Relaxed surfaces of AlFe2Co2 (I4/mmm)

Miller indices refer to the conventional cell with roughly a = 4.0 Å, c = 28.5 Å. A slab's termination, or an adsorbate's site, needn't be the most stable one. Unless it was free, the lattice is the bulk crystal's, which may come from another functional.

A (101) slab (12 Al, 24 Co and 24 Fe atoms, net moment 97.6 μB), relaxed in r2SCAN with the first 22 atoms held:
60
Lattice="4.0026 0 0 -2.0013 14.4279 0 0 0 25.828" pbc="T T F"
Fe 2.001 4.788 10.83
Fe 0 6.242 11.034
Fe 2.001 7.716 11.24
Co 0 9.061 11.429
Al 2.001 10.511 11.632
Co 0 11.886 11.824
Al 2.001 13.317 12.025
Co 2.001 0.321 12.225
Al 0 1.696 12.418
Co 2.001 3.146 12.621
Fe 0 4.491 12.809
Fe 2.001 5.965 13.016
Fe 0 7.419 13.22
Co 2.001 8.783 13.411
Fe 0 10.238 13.614
Co 2.001 11.609 13.806
Al 0 13.04 14.007
Co 0 0.043 14.207
Fe 2.001 1.414 14.399
Co 0 2.869 14.603
Fe 2.001 4.233 14.794
Fe 0 5.687 14.998
Fe 0 6.785 7.233
Fe 2.001 8.404 7.306
Co 0 9.647 7.549
Al 2.001 11.099 7.63
Co 0 12.46 7.898
Al 2.001 13.887 8.039
Co 2.001 0.868 8.287
Al 0 2.278 8.432
Co 2.001 3.709 8.721
Fe 0 4.993 8.924
Fe 2.001 6.475 8.882
Fe 0 7.966 9.258
Co 2.001 9.345 9.448
Fe 0 10.817 9.654
Co 2.001 12.169 9.849
Al 0 13.602 10.05
Co 0 0.602 10.247
Fe 2.001 1.963 10.414
Co 0 3.407 10.659
Fe 2.001 7.151 15.22
Co 0 8.496 15.403
Al 2.001 9.957 15.589
Co 0 11.336 15.776
Al 2.001 12.756 15.994
Co 0 14.183 16.169
Al 0 1.138 16.355
Co 2.001 2.592 16.582
Fe 0 3.988 16.848
Fe 2.001 5.432 16.962
Fe 0 6.891 17.217
Co 2.001 8.226 17.354
Fe 0 9.692 17.497
Co 2.001 11.036 17.799
Al 0 12.47 18.019
Co 2.001 13.909 18.19
Fe 2.001 0.846 18.264
Co 0 2.253 18.51
Fe 2.001 3.616 18.652

A (101) slab (12 Al, 24 Co and 24 Fe atoms, net moment 97.8 μB), relaxed in r2SCAN with the first 22 atoms held:
60
Lattice="4.0026 0 0 -2.0013 14.4279 0 0 0 25.8252" pbc="T T F"
Fe 0 6.242 10.827
Fe 2.001 7.716 11.034
Co 0 9.061 11.222
Al 2.001 10.511 11.425
Co 0 11.886 11.618
Al 2.001 13.317 11.818
Co 2.001 0.321 12.019
Al 0 1.696 12.211
Co 2.001 3.146 12.415
Fe 0 4.491 12.603
Fe 2.001 5.965 12.809
Fe 0 7.419 13.013
Co 2.001 8.783 13.204
Fe 0 10.238 13.408
Co 2.001 11.609 13.6
Al 0 13.04 13.8
Co 0 0.043 14.001
Fe 2.001 1.414 14.193
Co 0 2.869 14.397
Fe 2.001 4.233 14.588
Fe 0 5.687 14.791
Fe 2.001 7.161 14.998
Fe 2.001 8.295 7.204
Co 0 9.656 7.362
Al 2.001 11.079 7.45
Co 0 12.445 7.684
Al 2.001 13.882 7.836
Co 2.001 0.872 8.086
Al 0 2.275 8.219
Co 2.001 3.707 8.519
Fe 0 5.019 8.65
Fe 2.001 6.488 8.864
Fe 0 7.914 8.977
Co 2.001 9.331 9.252
Fe 0 10.803 9.453
Co 2.001 12.166 9.644
Al 0 13.596 9.841
Co 0 0.602 10.039
Fe 2.001 1.961 10.215
Co 0 3.427 10.432
Fe 2.001 4.793 10.624
Co 0 8.525 15.171
Al 2.001 9.96 15.389
Co 0 11.338 15.572
Al 2.001 12.754 15.789
Co 0 14.178 15.967
Al 0 1.13 16.149
Co 2.001 2.587 16.38
Fe 0 3.94 16.581
Fe 2.001 5.455 16.946
Fe 0 6.924 16.908
Co 2.001 8.227 17.157
Fe 0 9.696 17.289
Co 2.001 11.041 17.597
Al 0 12.465 17.821
Co 2.001 13.911 17.992
Fe 2.001 0.82 18.073
Co 0 2.261 18.312
Fe 2.001 3.518 18.56
Fe 0 5.146 18.592

A (118) slab (20 Al, 40 Co and 40 Fe atoms, net moment 164 μB), relaxed in r2SCAN with the first 36 atoms held:
100
Lattice="5.6605 0 0 2.8303 18.2297 0 0 0 25.0469" pbc="T T F"
Co 1.415 3.915 10.609
Co 4.245 3.915 10.609
Al 2.83 1.947 10.856
Fe 5.661 1.951 10.859
Co 4.245 18.151 11.056
Co 7.076 18.151 11.056
Fe 2.83 16.208 11.322
Fe 5.661 16.192 11.31
Fe 4.245 14.162 11.507
Fe 7.076 14.162 11.507
Fe 2.83 12.117 11.691
Fe 5.661 12.132 11.704
Co 4.245 10.174 11.958
Co 7.076 10.174 11.958
Fe 2.83 8.144 12.155
Al 5.661 8.147 12.157
Co 1.415 6.18 12.404
Co 4.245 6.18 12.404
Al 2.83 4.169 12.616
Al 5.661 4.169 12.616
Co 1.415 2.157 12.827
Co 4.245 2.157 12.827
Fe 2.83 0.193 13.077
Al 5.661 0.19 13.074
Co 4.245 16.393 13.274
Co 7.076 16.393 13.274
Fe 2.83 14.435 13.528
Fe 5.661 14.45 13.54
Fe 4.245 12.405 13.725
Fe 7.076 12.405 13.725
Fe 2.83 10.375 13.922
Fe 5.661 10.359 13.91
Co 1.415 8.416 14.176
Co 4.245 8.416 14.176
Al 2.83 6.39 14.376
Fe 5.661 6.386 14.373
Fe 4.248 17.817 7.178
Fe 7.073 17.817 7.178
Fe 2.83 15.729 7.312
Fe 5.661 15.742 7.313
Co 4.236 13.764 7.55
Co 7.085 13.764 7.55
Al 5.661 11.713 7.649
Fe 2.83 11.704 7.803
Co 4.255 9.735 7.955
Co 7.066 9.735 7.955
Al 2.83 7.702 8.171
Al 5.661 7.704 8.203
Co 1.416 5.686 8.391
Co 4.245 5.686 8.391
Al 5.661 3.713 8.587
Fe 2.83 3.719 8.715
Co 1.365 1.655 8.807
Co 4.296 1.655 8.807
Fe 2.83 17.953 9.113
Fe 5.661 18.001 9.128
Fe 4.253 15.948 9.292
Fe 7.068 15.948 9.292
Fe 2.83 13.925 9.479
Fe 5.661 13.896 9.462
Co 4.25 11.95 9.731
Co 7.071 11.95 9.731
Al 2.83 9.911 9.937
Fe 5.661 9.915 9.912
Co 1.417 7.951 10.204
Co 4.244 7.951 10.204
Al 2.83 5.942 10.388
Al 5.661 5.931 10.386
Co 1.41 4.42 14.623
Co 4.25 4.42 14.623
Al 2.83 2.398 14.842
Al 5.661 2.409 14.846
Co 1.415 0.393 15.028
Co 4.245 0.393 15.028
Fe 2.83 16.662 15.318
Al 5.661 16.669 15.294
Co 4.241 14.635 15.498
Co 7.08 14.635 15.498
Fe 2.83 12.686 15.744
Fe 5.661 12.661 15.73
Fe 4.24 10.624 15.934
Fe 7.081 10.624 15.934
Fe 2.83 8.557 16.144
Fe 5.661 8.597 16.185
Co 1.395 6.654 16.344
Co 4.265 6.654 16.344
Fe 2.83 4.609 16.512
Al 5.661 4.635 16.656
Co 1.418 2.662 16.842
Co 4.243 2.662 16.842
Al 5.661 0.65 17.029
Al 2.83 0.649 17.061
Co 4.233 16.851 17.274
Co 7.088 16.851 17.274
Fe 5.661 14.885 17.424
Al 2.83 14.875 17.573
Co 4.249 12.82 17.663
Co 7.072 12.82 17.663
Fe 2.83 10.888 17.839
Fe 5.661 10.92 17.839

A (001) slab (4 Al, 8 Co and 8 Fe atoms, net moment 33.4 μB), relaxed in r2SCAN with the first 8 atoms held:
20
Lattice="4.0026 0 0 0 4.0026 0 0 0 26.9641" pbc="T T F"
Fe 0 0 11.385
Fe 2.001 2.001 11.404
Co 2.001 0 12.762
Co 0 2.001 12.762
Fe 0 0 14.231
Al 2.001 2.001 14.226
Co 2.001 0 15.615
Co 0 2.001 15.615
Co 2.001 0 7.096
Co 0 2.001 7.096
Fe 0 0 8.379
Fe 2.001 2.001 8.379
Fe 2.001 0 9.912
Fe 0 2.001 9.912
Al 0 0 17.038
Al 2.001 2.001 17.046
Co 2.001 0 18.577
Co 0 2.001 18.577
Fe 0 0 19.816
Al 2.001 2.001 19.907

A (116) slab (20 Al, 40 Co and 40 Fe atoms, net moment 166.6 μB), relaxed in r2SCAN:
100
Lattice="5.6605 0 0 0 16.6208 0 0 0 26.7801" pbc="T T F"
Co 1.51 4.623 7.2
Co 4.15 4.623 7.2
Al 0 2.516 7.47
Fe 2.83 2.493 7.628
Co 1.425 0.612 8.043
Co 4.236 0.612 8.043
Fe 0 8.835 8.117
Fe 2.83 8.848 8.117
Fe 1.41 6.843 8.405
Fe 4.25 6.843 8.405
Al 0 15.249 8.536
Al 2.83 15.237 8.518
Fe 0 4.881 9.024
Co 1.427 13.263 8.972
Co 4.234 13.263 8.972
Fe 2.83 4.919 9.078
Al 0 11.318 9.411
Co 1.41 2.997 9.519
Co 4.251 2.997 9.519
Fe 2.83 11.351 9.532
Co 1.407 9.321 9.935
Co 4.254 9.321 9.935
Fe 0 1.007 9.96
Al 2.83 1.003 9.996
Fe 0 7.394 10.47
Fe 2.83 7.407 10.478
Co 1.412 15.716 10.507
Co 4.249 15.716 10.507
Al 0 13.74 10.938
Al 2.83 13.749 10.94
Fe 1.409 5.436 10.98
Fe 4.252 5.436 10.98
Fe 0 3.445 11.445
Fe 2.83 3.432 11.431
Co 1.41 11.757 11.399
Co 4.25 11.757 11.399
Co 1.414 1.531 11.947
Co 4.246 1.531 11.947
Al 2.83 9.844 11.942
Fe 0 9.866 11.946
Co 1.415 7.871 12.38
Co 4.246 7.871 12.38
Al 0 16.176 12.426
Fe 2.83 16.164 12.413
Fe 0 5.976 12.935
Fe 2.83 5.959 12.925
Co 1.414 14.247 12.914
Co 4.247 14.247 12.914
Fe 1.413 3.973 13.39
Fe 4.248 3.973 13.39
Al 0 12.283 13.39
Al 2.83 12.283 13.39
Fe 0 1.97 13.846
Fe 2.83 1.986 13.855
Co 1.414 10.319 13.866
Co 4.247 10.319 13.866
Co 1.415 0.075 14.4
Co 4.246 0.075 14.4
Al 0 8.391 14.354
Fe 2.83 8.402 14.367
Co 1.414 6.415 14.833
Co 4.246 6.415 14.833
Fe 0 14.7 14.834
Al 2.83 14.723 14.838
Fe 0 4.501 15.335
Fe 2.83 4.514 15.349
Co 1.41 12.809 15.381
Co 4.25 12.809 15.381
Fe 1.409 2.51 15.8
Fe 4.252 2.51 15.8
Al 0 10.827 15.842
Al 2.83 10.817 15.84
Fe 2.83 0.539 16.302
Fe 0 0.552 16.31
Co 1.412 8.851 16.273
Co 4.249 8.851 16.273
Fe 0 6.938 16.82
Al 2.83 6.943 16.784
Co 1.407 15.245 16.845
Co 4.254 15.245 16.845
Fe 2.83 13.215 17.248
Co 1.41 4.949 17.261
Co 4.251 4.949 17.261
Al 0 13.249 17.369
Fe 2.83 3.027 17.702
Fe 0 3.064 17.757
Co 1.427 11.304 17.808
Co 4.234 11.304 17.808
Al 0 9.317 18.244
Al 2.83 9.329 18.262
Fe 1.41 1.103 18.375
Fe 4.25 1.103 18.375
Co 1.425 7.333 18.738
Co 4.236 7.333 18.738
Fe 0 15.732 18.663
Fe 2.83 15.719 18.663
Fe 2.83 5.453 19.152
Al 0 5.43 19.31
Co 1.51 3.322 19.58
Co 4.15 3.322 19.58

A (103) slab (12 Al, 24 Co and 24 Fe atoms, net moment 98.3 μB), relaxed in r2SCAN with the first 22 atoms held:
60
Lattice="4.0026 0 0 -2.0013 15.4985 0 0 0 25.021" pbc="T T F"
Co 0 13.73 10.571
Fe 0 9.014 10.76
Fe 0 4.261 10.934
Al 2.001 15.01 11.109
Co 2.001 10.29 11.296
Fe 2.001 5.633 11.51
Co 2.001 0.861 11.676
Al 0 11.622 11.856
Co 0 6.884 12.036
Fe 0 2.113 12.202
Co 2.001 12.955 12.416
Al 2.001 8.234 12.603
Fe 2.001 3.485 12.779
Fe 0 14.23 12.952
Co 0 9.515 13.141
Fe 0 4.839 13.347
Co 0 0.086 13.521
Al 2.001 10.847 13.701
Co 2.001 6.109 13.881
Fe 2.001 1.356 14.055
Co 0 12.179 14.261
Fe 0 7.463 14.45
Fe 0 10.657 7.229
Fe 0 5.79 7.415
Al 0 1.011 7.52
Co 2.001 11.954 7.716
Fe 2.001 7.371 7.805
Co 2.001 2.423 8.069
Al 0 13.302 8.096
Co 0 8.451 8.386
Fe 0 3.599 8.578
Co 2.001 14.457 8.73
Fe 2.001 5.056 8.893
Al 2.001 9.804 8.868
Fe 2.001 0.269 9.173
Co 0 11.074 9.465
Fe 0 6.377 9.657
Co 0 1.616 9.865
Al 2.001 12.404 10.063
Co 2.001 7.667 10.165
Fe 2.001 2.911 10.37
Fe 0 2.699 14.626
Al 2.001 13.465 14.789
Co 2.001 8.745 14.984
Fe 2.001 4.073 15.183
Co 0 14.828 15.355
Al 0 10.067 15.488
Co 0 5.314 15.79
Fe 0 0.569 15.984
Al 2.001 6.687 16.285
Co 2.001 11.432 16.259
Fe 2.001 1.944 16.443
Fe 0 12.731 16.565
Co 0 8.003 16.796
Fe 0 3.219 16.987
Co 2.001 13.977 17.177
Co 2.001 4.434 17.442
Al 2.001 9.24 17.427
Fe 0 15.281 17.63
Co 0 10.661 17.796

A (114) slab (16 Al, 32 Co and 32 Fe atoms, net moment 135.9 μB), relaxed in r2SCAN with the first 32 atoms held:
80
Lattice="5.6605 0 0 2.8303 15.3688 0 0 0 24.4065" pbc="T T F"
Al 2.83 8.564 10.247
Fe 5.661 8.569 10.249
Co 4.245 13.064 10.507
Co 7.076 13.064 10.507
Fe 2.83 2.131 10.742
Fe 5.661 2.149 10.75
Co 1.415 6.682 11.023
Co 4.245 6.682 11.023
Al 2.83 11.199 11.291
Al 5.661 11.199 11.291
Co 1.415 0.348 11.558
Co 4.245 0.348 11.558
Fe 2.83 4.88 11.831
Fe 5.661 4.899 11.839
Co 4.245 9.334 12.074
Co 7.076 9.334 12.074
Al 2.83 13.834 12.334
Fe 5.661 13.829 12.333
Fe 1.415 2.994 12.606
Fe 4.245 2.994 12.606
Fe 2.83 7.526 12.88
Al 5.661 7.522 12.878
Co 4.245 12.022 13.139
Co 7.076 12.022 13.139
Fe 2.83 1.107 13.381
Fe 5.661 1.088 13.374
Co 1.415 5.639 13.654
Co 4.245 5.639 13.654
Al 2.83 10.157 13.922
Al 5.661 10.157 13.922
Co 4.245 14.674 14.189
Co 7.076 14.674 14.189
Al 5.661 0.62 7.097
Fe 2.83 0.585 7.188
Fe 1.41 5.25 7.393
Fe 4.25 5.25 7.393
Al 5.661 9.542 7.64
Fe 2.83 9.485 7.721
Co 4.244 14.173 7.842
Co 7.077 14.173 7.842
Fe 2.83 3.299 8.092
Fe 5.661 3.252 8.087
Co 4.3 7.666 8.367
Co 7.021 7.666 8.367
Al 2.83 12.272 8.648
Al 5.661 12.279 8.644
Co 1.417 1.434 8.897
Co 4.244 1.434 8.897
Fe 2.83 5.949 9.224
Fe 5.661 5.892 9.227
Co 4.243 10.398 9.375
Co 7.078 10.398 9.375
Fe 2.83 14.873 9.692
Al 5.661 14.89 9.72
Fe 1.419 4.031 9.966
Fe 4.242 4.031 9.966
Fe 5.661 3.829 14.476
Fe 2.83 3.853 14.483
Co 4.234 8.296 14.73
Co 7.087 8.296 14.73
Fe 2.83 12.776 14.919
Al 5.661 12.788 14.93
Fe 1.419 1.916 15.276
Fe 4.242 1.916 15.276
Fe 5.661 6.486 15.435
Al 2.83 6.453 15.45
Co 4.214 11.045 15.885
Co 7.107 11.045 15.885
Fe 0 0.001 16.035
Fe 5.661 15.321 16.058
Co 1.359 4.633 16.328
Co 4.301 4.633 16.328
Al 2.83 9.076 16.646
Al 5.661 9.086 16.604
Co 4.14 13.457 16.731
Co 7.181 13.457 16.731
Fe 2.83 2.825 16.981
Fe 5.661 2.761 17.002
Co 1.347 6.961 17.299
Co 4.313 6.961 17.299

A (105) slab (16 Al, 32 Co and 32 Fe atoms, net moment 130.2 μB), relaxed in r2SCAN with the first 25 atoms held:
80
Lattice="4.0026 0 0 -2.0013 17.4438 0 0 0 27.2475" pbc="T T F"
Fe 0 2.408 11.988
Co 2.001 5.887 11.981
Co 0 9.372 11.978
Co 2.001 12.888 11.997
Co 0 16.372 11.995
Fe 0 0.041 12.773
Fe 2.001 3.627 12.842
Fe 0 7.09 12.824
Al 2.001 10.556 12.807
Fe 0 14.021 12.791
Fe 2.001 1.26 13.627
Co 0 4.739 13.62
Co 2.001 8.224 13.618
Co 0 11.74 13.637
Co 2.001 15.224 13.634
Al 0 9.408 14.447
Al 2.001 12.877 14.433
Fe 0 16.353 14.424
Fe 0 2.463 14.47
Al 2.001 5.938 14.46
Fe 0 0.112 15.266
Co 2.001 3.591 15.26
Co 0 7.076 15.257
Co 2.001 10.592 15.276
Co 0 14.076 15.273
Co 0 2.546 7.191
Fe 2.001 5.797 7.236
Co 0 16.184 7.258
Al 0 0.101 7.847
Fe 0 7.248 7.927
Al 0 13.818 7.867
Fe 2.001 3.473 7.982
Al 2.001 10.514 7.989
Fe 0 4.784 8.531
Co 2.001 15.239 8.6
Co 2.001 1.208 8.694
Co 2.001 8.168 8.762
Co 0 11.638 8.826
Fe 0 2.349 9.489
Fe 0 9.387 9.482
Al 2.001 12.85 9.489
Fe 2.001 5.929 9.573
Fe 0 16.32 9.551
Co 0 7.032 10.337
Co 0 14.016 10.336
Co 0 0.083 10.363
Fe 2.001 3.564 10.357
Co 2.001 10.524 10.38
Fe 2.001 1.216 11.141
Al 2.001 15.171 11.122
Fe 0 4.765 11.174
Al 2.001 8.238 11.198
Al 0 11.703 11.2
Fe 2.001 1.313 16.124
Fe 0 4.797 16.127
Al 2.001 8.26 16.065
Fe 0 11.737 16.052
Fe 2.001 15.179 16.051
Co 0 2.429 16.893
Co 2.001 5.928 16.92
Co 0 9.446 16.923
Co 2.001 12.931 16.921
Fe 0 16.4 16.9
Fe 0 0.147 17.75
Al 2.001 3.629 17.678
Al 0 7.089 17.734
Al 2.001 10.591 17.754
Fe 0 14.064 17.812
Co 2.001 8.293 18.506
Co 0 11.771 18.488
Fe 2.001 15.282 18.532
Co 2.001 1.28 18.617
Co 0 4.729 18.657
Fe 0 9.382 19.234
Fe 2.001 12.905 19.229
Fe 0 2.455 19.282
Fe 0 16.431 19.335
Al 2.001 6.067 19.403
Co 2.001 3.655 20.036
Co 0 0.13 20.055

A (107) slab (16 Al, 32 Co and 32 Fe atoms, net moment 131.6 μB), relaxed in r2SCAN with the first 30 atoms held:
80
Lattice="4.0026 0 0 -2.0013 20.0103 0 0 0 25.4212" pbc="T T F"
Fe 0 6.502 10.643
Al 2.001 12.382 10.802
Co 0 18.24 10.94
Fe 0 4.038 11.03
Co 2.001 9.936 11.206
Al 0 15.807 11.357
Co 0 1.668 11.508
Fe 2.001 7.565 11.685
Co 0 13.374 11.774
Al 2.001 19.232 11.912
Fe 2.001 5.101 12.072
Fe 0 10.985 12.234
Co 2.001 16.839 12.369
Fe 2.001 2.652 12.472
Co 0 8.535 12.635
Al 2.001 14.406 12.786
Co 2.001 0.267 12.937
Fe 0 6.15 13.1
Co 2.001 11.973 13.203
Fe 0 17.827 13.338
Fe 0 3.7 13.501
Al 2.001 9.58 13.66
Co 0 15.438 13.798
Fe 0 1.236 13.888
Co 2.001 7.134 14.064
Al 0 13.005 14.215
Co 2.001 18.876 14.366
Fe 2.001 4.763 14.543
Co 0 10.572 14.632
Al 2.001 16.429 14.77
Al 1.978 19.939 7.13
Co 1.999 5.922 7.38
Fe 0.01 11.821 7.526
Co 1.922 17.468 7.636
Fe 1.996 3.46 7.717
Fe 0.001 9.232 7.815
Al 2.061 15.056 7.949
Co 1.99 0.997 8.063
Fe -0.001 6.803 8.273
Co 2.011 12.713 8.444
Al -0.054 18.597 8.485
Co -0.003 4.485 8.616
Fe 2.004 10.396 8.791
Co 0.047 16.212 8.849
Al -0.008 2.027 9.011
Fe 2.001 7.953 9.064
Fe 0.014 13.821 9.317
Co 1.978 19.643 9.524
Fe 2 5.483 9.628
Co 0.003 11.336 9.786
Co 1.997 3.07 10.046
Al 2.016 17.186 9.977
Fe 0 8.953 10.227
Co 2.008 14.771 10.349
Fe 1.991 0.616 10.476
Fe 2.001 2.297 14.91
Fe 0.001 8.179 15.111
Co 2.001 14.038 15.231
Fe 0 19.859 15.341
Co 0.001 5.718 15.509
Al 2.001 11.624 15.562
Co 0 17.478 15.788
Fe 0 3.306 15.937
Co 2.002 9.171 16.165
Fe 0 14.992 16.261
Fe -0.001 0.846 16.504
Al 2.005 6.774 16.555
Co 0 12.607 16.738
Fe 2.001 18.421 16.782
Co 2.001 4.326 16.951
Al 0 10.189 17.066
Co 2.001 16.113 17.128
Fe 2 2.003 17.284
Co 0.007 7.777 17.45
Al 2.001 13.803 17.65
Fe 0 5.307 17.818
Fe 0 19.59 17.755
Co 2.001 11.371 17.906
Fe 0 16.999 18.053
Co -0.001 2.856 18.19
